Relaxed structures: Y2C3N6

The amount of Cl in Y2C3N6 was varied, by putting it in place of one N atom (site 3 of 3) in cells of 66, 44 and 22 atoms. In each cell the atoms and the lattice relaxed.

Cl substituting for N (site 3 of 3) in Y2C3N6 (C2/m), 2.78% Cl, relaxed in HSE06:
66
Lattice="6.6517 -5.7777 5.1557 -6.6517 -5.7777 -5.1557 1.0754 0 -10.3952" pbc="T T T"
N -5.541 -5.778 -14.302
Y -3.897 -5.778 -12.578
N -1.477 -5.778 -12.057
C -1.299 -5.778 -10.831
C -3.636 -7.687 -9.858
C -3.636 -3.868 -9.858
N -1.255 -9.717 -9.646
N -1.149 -5.778 -9.636
N -1.255 -1.839 -9.646
N 1.139 -7.791 -9.158
N 1.139 -3.765 -9.158
N -6.173 -5.778 -9.125
N -3.523 -7.706 -8.625
N -3.523 -3.85 -8.625
Y -1.01 -7.843 -8.2
Y -1.01 -3.712 -8.2
Y 2.684 -7.73 -7.411
Y -4.665 -5.778 -7.388
Y 2.684 -3.825 -7.411
N -2.388 -5.778 -6.991
N 5.125 -7.641 -6.912
C -1.23 -5.778 -6.916
N 5.125 -3.915 -6.912
N 0.525 -7.982 -6.396
N 0.525 -3.573 -6.396
N 2.945 -9.656 -5.906
N 2.745 -5.778 -5.924
N 2.945 -1.899 -5.906
C 5.281 -7.624 -5.687
C 5.281 -3.932 -5.687
C 0.552 -7.967 -5.175
C 7.679 -5.778 -5.205
C 0.552 -3.588 -5.175
C -4.237 -7.692 -4.672
C 2.857 -5.778 -4.722
C -4.237 -3.863 -4.672
N -1.861 -9.656 -4.453
N -1.861 -1.9 -4.453
Cl -1.492 -5.778 -4.37
N 0.583 -7.944 -3.954
N 0.583 -3.611 -3.954
N 3.014 -5.778 -3.494
N -4.075 -7.704 -3.441
N -4.075 -3.852 -3.441
Y 5.555 -5.778 -2.939
Y -1.627 -7.82 -2.845
Y -1.627 -3.736 -2.845
Y 2.162 -7.728 -2.247
Y 2.162 -3.827 -2.247
N 4.614 -7.672 -1.734
N 4.614 -3.883 -1.734
N -0.02 -7.756 -1.195
N 7.179 -5.778 -1.25
N -0.02 -3.799 -1.195
N 2.282 -9.647 -0.713
N 2.276 -5.778 -0.72
N 2.282 -1.908 -0.713
C 4.725 -7.679 -0.498
C 4.725 -3.877 -0.498
C 0.026 -7.77 0.02
C 7.158 -5.778 -0.034
C 0.026 -3.786 0.02
C 2.36 -5.778 0.481
N 2.487 -5.778 1.716
Y 4.947 -5.778 2.195
N 6.511 -5.778 3.97

Cl substituting for N (site 3 of 3) in Y2C3N6 (C2/m), 2.78% Cl, relaxed in PBEsol:
66
Lattice="6.5881 -5.7034 5.1974 -6.5881 -5.7034 -5.1974 1.0137 0 -10.4131" pbc="T T T"
N -5.52 -5.703 -14.356
Y -3.912 -5.703 -12.628
N -1.508 -5.703 -12.111
C -1.329 -5.703 -10.875
C 1.041 -7.654 -10.389
C 1.041 -3.752 -10.389
C -3.635 -7.582 -9.889
C -3.635 -3.825 -9.889
N -1.281 -9.587 -9.675
N -1.181 -5.703 -9.67
N -1.281 -1.82 -9.675
N 1.102 -7.68 -9.163
N -6.112 -5.703 -9.17
N 1.102 -3.727 -9.163
N -3.516 -7.598 -8.646
N -3.516 -3.809 -8.646
Y -1.043 -7.733 -8.224
Y -1.043 -3.674 -8.224
Y 2.613 -7.63 -7.409
Y -4.625 -5.703 -7.427
Y 2.613 -3.777 -7.409
N -2.36 -5.703 -7.046
N 5.02 -7.544 -6.917
C -1.191 -5.703 -6.907
N 5.02 -3.863 -6.917
N 0.464 -7.894 -6.408
N 0.464 -3.513 -6.408
N 2.877 -9.535 -5.905
N 2.67 -5.703 -5.92
N 2.877 -1.872 -5.905
C 5.184 -7.529 -5.684
C 5.184 -3.877 -5.684
C 0.516 -7.866 -5.179
C 7.553 -5.703 -5.185
C 0.516 -3.541 -5.179
C -4.205 -7.593 -4.694
C 2.798 -5.703 -4.71
C -4.205 -3.814 -4.694
N -1.851 -9.526 -4.472
N -1.851 -1.88 -4.472
Cl -1.533 -5.703 -4.432
N 0.569 -7.827 -3.949
N 0.569 -3.58 -3.949
N -4.038 -7.606 -3.455
N 2.973 -5.703 -3.474
N -4.038 -3.801 -3.455
Y -1.616 -7.709 -2.863
Y 5.466 -5.703 -2.926
Y -1.616 -3.698 -2.863
Y 2.123 -7.626 -2.233
Y 2.123 -3.78 -2.233
N 4.537 -7.579 -1.729
N 4.537 -3.827 -1.729
N -0.041 -7.64 -1.2
N 7.062 -5.703 -1.232
N -0.041 -3.767 -1.2
N 2.248 -9.526 -0.704
N 2.251 -5.703 -0.708
N 2.248 -1.881 -0.704
C 4.66 -7.585 -0.485
C 4.66 -3.822 -0.485
C 7.066 -5.703 -0.006
C 2.338 -5.703 0.504
N 2.468 -5.703 1.748
Y 4.898 -5.703 2.219
N 6.426 -5.703 4.001

Cl substituting for N (site 3 of 3) in Y2C3N6 (C2/m), 2.78% Cl, relaxed in r2SCAN:
66
Lattice="6.6475 -5.7589 5.1828 -6.6475 -5.7589 -5.1828 1.0617 0 -10.433" pbc="T T T"
N -5.544 -5.759 -14.367
Y -3.91 -5.759 -12.63
N -1.484 -5.759 -12.112
C -1.31 -5.759 -10.882
C 1.085 -7.74 -10.409
C 1.085 -3.778 -10.409
C -3.639 -7.658 -9.896
C -3.639 -3.86 -9.896
N -1.272 -9.686 -9.688
N -1.165 -5.759 -9.682
N -1.272 -1.832 -9.688
N 1.132 -7.76 -9.188
N -6.158 -5.759 -9.17
N 1.132 -3.758 -9.188
N -3.527 -7.677 -8.66
N -3.527 -3.841 -8.66
Y -1.024 -7.817 -8.238
Y -1.024 -3.701 -8.238
Y 2.666 -7.705 -7.429
Y -4.648 -5.759 -7.421
Y 2.666 -3.813 -7.429
N -2.359 -5.759 -7.034
N 5.107 -7.612 -6.934
C -1.197 -5.759 -6.936
N 5.107 -3.906 -6.934
N 0.506 -7.983 -6.414
N 0.506 -3.535 -6.414
N 2.942 -9.628 -5.922
N 2.719 -5.759 -5.938
N 2.942 -1.89 -5.922
C 5.263 -7.597 -5.707
C 5.263 -3.921 -5.707
C 0.542 -7.96 -5.19
C 7.665 -5.759 -5.221
C 0.542 -3.558 -5.19
C -4.234 -7.667 -4.69
C 2.835 -5.759 -4.732
C -4.234 -3.851 -4.69
N -1.868 -9.625 -4.476
N -1.868 -1.893 -4.476
Cl -1.508 -5.759 -4.404
N 0.58 -7.928 -3.965
N 0.58 -3.59 -3.965
N -4.076 -7.681 -3.457
N 3 -5.759 -3.502
N -4.076 -3.837 -3.457
Y -1.627 -7.794 -2.859
Y 5.544 -5.759 -2.948
Y -1.627 -3.724 -2.859
Y 2.153 -7.703 -2.245
Y 2.153 -3.815 -2.245
N 4.6 -7.646 -1.737
N 4.6 -3.871 -1.737
N -0.03 -7.731 -1.195
N 7.162 -5.759 -1.249
N -0.03 -3.787 -1.195
N 2.289 -9.618 -0.71
N 2.274 -5.759 -0.715
N 2.289 -1.9 -0.71
C 4.713 -7.652 -0.498
C 4.713 -3.866 -0.498
C 7.153 -5.759 -0.029
C 2.355 -5.759 0.491
N 2.482 -5.759 1.729
Y 4.949 -5.759 2.203
N 6.508 -5.759 3.989

Cl substituting for N (site 3 of 3) in Y2C3N6 (C2/m), 4.17% Cl, relaxed in HSE06:
44
Lattice="-6.627 1.9846 -5.0663 -7.1907 -5.8003 0.1326 -0.5762 7.6979 5.0719" pbc="T T T"
C -6.691 1.868 -4.996
C -11.531 -1.898 -4.575
N -9.073 0.108 -4.327
N -6.653 1.997 -3.787
N -11.295 -1.952 -3.36
Y -8.845 -1.832 -2.908
Y -8.818 1.941 -2.804
Y -12.243 0.048 -2.143
Y -5.031 1.952 -2.14
N -9.809 0.005 -1.632
N -9.779 -3.822 -1.539
N -9.649 3.932 -1.336
N -7.197 5.999 -1.299
N -7.272 -1.665 -1.175
N -7.238 1.803 -1.109
N -4.815 -0.024 -0.693
N -12.011 2.015 -0.665
N -4.958 3.921 -0.743
C -9.74 -0.054 -0.402
C -2.444 1.935 -0.447
C -9.681 4.508 -0.317
C -7.166 6.195 -0.088
C -7.234 -1.838 0.025
C -7.249 1.485 0.071
C -4.725 0.005 0.508
C -11.892 2.025 0.533
C -4.835 3.828 0.454
N -9.716 -0.103 0.8
N -2.349 1.888 0.762
N -7.136 6.375 1.107
N -7.197 -2.006 1.233
N -7.262 1.191 1.25
N -4.54 7.834 1.627
N -4.604 0.035 1.741
N -4.681 3.738 1.679
Cl -7.771 3.789 1.896
Y -2.167 3.863 2.114
Y -9.418 1.732 2.378
Y -5.795 1.889 2.911
Y -5.696 5.772 2.855
N -3.238 5.703 3.386
N -7.878 1.645 4.069
N -5.663 3.864 4.373
C -3.113 5.76 4.616

Cl substituting for N (site 3 of 3) in Y2C3N6 (C2/m), 4.17% Cl, relaxed in PBEsol:
44
Lattice="-6.573 1.9609 -5.0977 -7.1042 -5.716 0.1027 -0.5549 7.5944 5.0771" pbc="T T T"
C -6.64 1.843 -5.024
C -11.425 -1.865 -4.622
N -8.997 0.125 -4.367
N -6.581 1.973 -3.805
N -11.182 -1.926 -3.399
Y -8.754 -1.807 -2.964
Y -8.729 1.926 -2.834
Y -12.108 0.053 -2.201
Y -4.987 1.927 -2.154
N -9.704 0.008 -1.69
N -9.661 -3.77 -1.611
N -9.549 3.896 -1.361
N -7.133 5.922 -1.34
N -7.211 -1.626 -1.221
N -7.173 1.789 -1.135
N -4.906 3.877 -0.762
N -4.768 -0.027 -0.712
N -11.881 1.992 -0.713
C -9.632 -0.046 -0.451
C -2.407 1.903 -0.477
C -9.566 4.456 -0.319
C -7.1 6.131 -0.122
C -7.151 -1.804 -0.012
C -7.169 1.457 0.052
C -4.766 3.776 0.443
C -4.669 0.008 0.498
C -11.768 1.996 0.496
N -2.311 1.857 0.741
N -9.605 -0.09 0.762
N -7.067 6.317 1.083
N -7.091 -1.973 1.205
N -7.171 1.157 1.241
N -4.504 7.714 1.63
N -4.543 0.047 1.74
N -4.6 3.681 1.676
Cl -7.618 3.748 1.874
Y -2.132 3.809 2.105
Y -9.302 1.725 2.336
Y -5.627 5.701 2.823
Y -5.714 1.868 2.899
N -3.198 5.623 3.364
N -7.795 1.623 4.04
N -5.596 3.823 4.354
C -3.072 5.689 4.602

Cl substituting for N (site 3 of 3) in Y2C3N6 (C2/m), 4.17% Cl, relaxed in r2SCAN:
44
Lattice="-6.6344 1.9794 -5.0874 -7.1855 -5.7751 0.1199 -0.5739 7.6735 5.0875" pbc="T T T"
C -6.7 1.867 -5.013
C -11.538 -1.885 -4.601
N -9.088 0.116 -4.354
N -6.654 1.998 -3.8
N -11.301 -1.942 -3.384
Y -8.845 -1.824 -2.936
Y -8.821 1.94 -2.819
Y -12.244 0.053 -2.167
Y -5.038 1.947 -2.144
N -9.81 0.005 -1.654
N -9.767 -3.799 -1.571
N -9.657 3.925 -1.35
N -7.207 5.989 -1.308
N -7.278 -1.648 -1.192
N -7.248 1.794 -1.11
N -4.811 -0.024 -0.701
N -12.005 2.014 -0.682
N -4.964 3.912 -0.746
C -2.437 1.93 -0.461
C -9.743 -0.05 -0.421
C -9.687 4.484 -0.317
C -7.174 6.199 -0.096
C -7.233 -1.828 0.01
C -7.252 1.466 0.072
C -4.721 0.006 0.504
C -11.889 2.028 0.521
C -4.831 3.813 0.454
N -9.723 -0.095 0.786
N -2.347 1.879 0.752
N -7.141 6.391 1.102
N -7.187 -2 1.222
N -7.259 1.163 1.254
N -4.546 7.811 1.631
N -4.6 0.04 1.74
N -4.667 3.72 1.681
Cl -7.733 3.786 1.88
Y -2.164 3.848 2.116
Y -9.411 1.739 2.366
Y -5.787 1.885 2.916
Y -5.696 5.761 2.851
N -3.238 5.685 3.389
N -7.881 1.646 4.074
N -5.662 3.86 4.38
C -3.115 5.747 4.621

Cl substituting for N (site 3 of 3) in Y2C3N6 (C2/m), 8.33% Cl, relaxed in HSE06:
22
Lattice="-0.5223 4.0689 4.7317 0.8876 5.4764 -5.8015 -6.9581 -2.7702 0.6043" pbc="T T T"
N -5.894 2.348 -4.136
Y -1.152 5.509 -3.865
Cl -2.385 2.786 -3.707
Y -4.597 1.883 -2.215
N 0.007 5.036 -1.947
C -1.914 8.121 -1.324
N -2.444 1.382 -1.161
N -4.318 3.817 -1.013
N -5.087 0.009 -0.787
C -0.067 5.018 -0.736
C -6.256 6.604 -0.6
C -2.038 1.838 -0.118
C -4.315 3.893 0.172
C -4.724 0.199 0.354
N -0.099 4.984 0.492
N -1.664 2.189 0.994
N -4.262 3.967 1.43
N -4.317 0.428 1.486
Y -1.89 4.316 1.878
Y -5.306 2.182 2.648
N -2.945 1.924 3.569
N -7.035 1.319 3.998

Cl substituting for N (site 3 of 3) in Y2C3N6 (C2/m), 8.33% Cl, relaxed in PBEsol:
22
Lattice="-0.503 4.0127 4.7465 0.8449 5.3632 -5.7887 -6.8849 -2.7093 0.5666" pbc="T T T"
N -5.855 2.277 -4.145
Y -1.168 5.383 -3.853
Cl -2.364 2.728 -3.724
Y -4.579 1.864 -2.221
N -0.005 4.956 -1.938
C -1.911 8.001 -1.311
N -2.459 1.368 -1.176
N -4.27 3.8 -1.038
N -5.063 0.007 -0.813
C -0.067 4.942 -0.715
C -6.218 6.475 -0.606
C -2.028 1.807 -0.125
C -4.269 3.857 0.16
C -4.687 0.189 0.337
N -0.089 4.908 0.521
N -1.623 2.151 0.99
N -4.222 3.912 1.426
N -4.269 0.404 1.477
Y -1.878 4.245 1.895
Y -5.244 2.145 2.634
N -2.902 1.925 3.546
N -6.971 1.302 3.969

Cl substituting for N (site 3 of 3) in Y2C3N6 (C2/m), 8.33% Cl, relaxed in r2SCAN:
22
Lattice="-0.5219 4.0432 4.7519 0.8618 5.4228 -5.8128 -6.939 -2.7305 0.5894" pbc="T T T"
N -5.892 2.32 -4.15
Y -1.178 5.441 -3.871
Cl -2.382 2.773 -3.721
Y -4.606 1.893 -2.215
N -0.005 5.012 -1.942
C -1.929 8.061 -1.339
N -2.46 1.38 -1.165
N -4.295 3.841 -1.025
N -5.105 0.015 -0.8
C -0.079 4.996 -0.726
C -6.262 6.543 -0.6
C -2.033 1.827 -0.121
C -4.304 3.893 0.168
C -4.736 0.196 0.345
N -0.108 4.962 0.504
N -1.64 2.172 0.99
N -4.264 3.947 1.429
N -4.32 0.415 1.479
Y -1.898 4.283 1.894
Y -5.301 2.165 2.649
N -2.94 1.919 3.558
N -7.028 1.303 4.004
